Relaxed crystal structures

Ag2ZnSiSe4 (I-42m), relaxed in r2SCAN:
{"group": "I-42m", "cell": {"a": 5.559, "c": 12.502}, "sites": [["Zn", "2a", 0, 0, 0], ["Ag", "4d", 0, 0.5, 0.25], ["Si", "2b", 0, 0, 0.5], ["Se", "8i", 0.2351, 0.2351, 0.3909]]}

AgAlSi2As4 (I-42m), relaxed in r2SCAN:
{"group": "I-42m", "cell": {"a": 5.551, "c": 11.576}, "sites": [["Ag", "2a", 0, 0, 0], ["Si", "4d", 0, 0.5, 0.25], ["Al", "2b", 0, 0, 0.5], ["As", "8i", 0.2444, 0.2444, 0.3693]]}

KAg2SbS4 (I222), relaxed in r2SCAN:
{"group": "I222", "cell": {"a": 7.193, "b": 6.792, "c": 8.389}, "sites": [["K", "2a", 0, 0, 0], ["Ag", "4j", 0, 0.5, 0.3139], ["Sb", "2c", 0, 0, 0.5], ["S", "8k", 0.1906, 0.2, 0.3389]]}

AgGaGe2P4 (I-42m), relaxed in r2SCAN:
{"group": "I-42m", "cell": {"a": 5.457, "c": 11.097}, "sites": [["Ag", "2a", 0, 0, 0], ["Ge", "4d", 0, 0.5, 0.25], ["Ga", "2b", 0, 0, 0.5], ["P", "8i", 0.2443, 0.2443, 0.3737]]}
